Relaxed structures from a DFT study of the gas-phase addition MoOF4 + N2H4 → Mo(NH2NH)(OH)F4

They can include metastable forms and fragments. Learned potentials proposed many of the starting structures.

A free molecule (4 F, 4 H, 1 Mo, 2 N and 1 O atoms, singlet), relaxed in ωB97X-D3(BJ):
12
pbc="F F F"
Mo -0.266 0.167 -0.564
F -1.274 1.54 0.113
F 0.557 -1.488 -0.79
F -0.558 0.576 -2.354
F -1.876 -0.823 -0.782
N 0.718 0.251 1.187
H 1.607 -0.241 1.151
N -0.344 -0.595 1.421
H -0.193 -1.598 1.474
H -1.048 -0.223 2.049
O 1.343 1.093 -0.984
H 1.334 1.34 -1.921

The reactants' complex (4 F, 4 H, 1 Mo, 2 N and 1 O atoms, singlet), relaxed in ωB97X-D3(BJ):
12
pbc="F F F"
Mo -1.032 0.737 -0.083
F -0.544 0.553 1.7
F -0.87 0.931 -1.916
F 0.274 2.155 -0.056
F -2.499 1.792 0.177
O -1.642 -0.805 -0.189
N 1.182 -1.51 0.436
H 0.401 -2.13 0.232
H 1.054 -1.241 1.41
N 0.933 -0.312 -0.325
H 1.092 -0.539 -1.305
H 1.65 0.369 -0.081
